Relaxed structures: Fd-3m Ge(100) on I-42m Cu2WS4(001)

2 cells of Ge(100) on 1 of Cu2WS4(001), with [010] along [100]; the film is strained by −4.6% and −4.6% in the plane and +4.1% along its normal. The learned potential PET-MAD placed the film on the substrate, for up to three pairs of terminations. DFT then relaxed up to 6 Å on each side of the interface, with the rest of the substrate held and the rest of the film rigid, and the same atoms of each slab alone.

The interface (Cu8Ge32H4S16W4), relaxed in r2SCAN+rVV10:
64
Lattice="5.3975 0 0 0 5.3975 0 0 0 57.6" pbc="T T F"
S 1.407 1.408 7.262
S 3.988 3.987 7.262
W 2.698 2.698 8.549
Cu 2.697 0 8.561
Cu 0 2.694 8.564
S 3.982 1.41 9.847
S 1.409 3.984 9.847
S 1.288 1.288 12.38
S 4.109 4.109 12.38
W 0 0 13.668
Cu 2.699 0 13.668
Cu 0 2.699 13.668
S 4.109 1.288 14.957
S 1.288 4.109 14.957
S 1.411 1.411 17.432
S 3.987 3.987 17.432
Cu 2.699 0 18.72
Cu 0 2.699 18.72
W 2.699 2.699 18.72
S 3.987 1.411 20.009
S 1.411 3.987 20.009
S 1.342 1.338 22.508
S 4.065 4.062 22.509
W 0.005 0.002 23.683
Cu 2.704 0.003 23.786
Cu 0.006 2.701 23.786
S 4.145 1.262 25.149
S 1.265 4.142 25.15
Ge 4.541 0.874 27.492
Ge 0.874 4.541 27.492
Ge 2.708 0.009 28.799
Ge 0.009 2.708 28.799
Ge 1.421 1.421 30.279
Ge 3.993 3.994 30.279
Ge 0.008 0.009 31.681
Ge 2.707 2.708 31.811
Ge 4.057 1.359 33.205
Ge 1.358 4.058 33.205
Ge 2.707 0.01 34.678
Ge 0.009 2.708 34.678
Ge 1.358 1.359 36.15
Ge 4.057 4.058 36.15
Ge 0.009 0.01 37.623
Ge 2.707 2.708 37.623
Ge 4.057 1.359 39.095
Ge 1.358 4.058 39.095
Ge 2.707 0.01 40.567
Ge 0.009 2.708 40.567
Ge 1.358 1.359 42.04
Ge 4.057 4.058 42.04
Ge 0.009 0.01 43.512
Ge 2.707 2.708 43.512
Ge 4.057 1.358 44.982
Ge 1.358 4.057 44.982
Ge 2.705 0.012 46.45
Ge 0.007 2.711 46.45
Ge 1.355 1.359 47.912
Ge 4.054 4.058 47.912
Ge 2.729 2.685 49.349
Ge 0.03 5.384 49.349
H 4.62 0.79 50.344
H 3.576 1.838 50.271
H 1.921 3.488 50.344
H 0.877 4.536 50.271

The strained slab of Fd-3m Ge(100) alone (Ge32H4), relaxed in r2SCAN+rVV10:
36
Lattice="5.3975 0 0 0 5.3975 0 0 0 38.4" pbc="T T F"
Ge 3.734 1.683 7.588
Ge 2.046 3.372 8.423
Ge 2.783 0.105 9.296
Ge 5.313 2.634 9.297
Ge 1.31 1.297 10.803
Ge 4.119 4.107 10.802
Ge 2.702 2.714 12.228
Ge 0.007 0.011 12.336
Ge 4.053 1.362 13.744
Ge 1.355 4.06 13.744
Ge 2.704 0.012 15.217
Ge 0.005 2.711 15.217
Ge 1.355 1.362 16.689
Ge 4.053 4.06 16.689
Ge 0.005 0.012 18.162
Ge 2.704 2.711 18.162
Ge 4.053 1.362 19.634
Ge 1.355 4.06 19.634
Ge 2.704 0.012 21.106
Ge 0.005 2.711 21.106
Ge 1.355 1.362 22.579
Ge 4.053 4.06 22.579
Ge 0.005 0.012 24.051
Ge 2.704 2.711 24.051
Ge 4.054 1.361 25.521
Ge 1.355 4.06 25.521
Ge 2.702 0.014 26.989
Ge 0.003 2.713 26.989
Ge 1.352 1.362 28.451
Ge 4.05 4.06 28.451
Ge 2.726 2.688 29.888
Ge 0.027 5.386 29.888
H 3.573 1.84 30.81
H 0.874 4.539 30.81
H 4.617 0.792 30.883
H 1.918 3.491 30.883
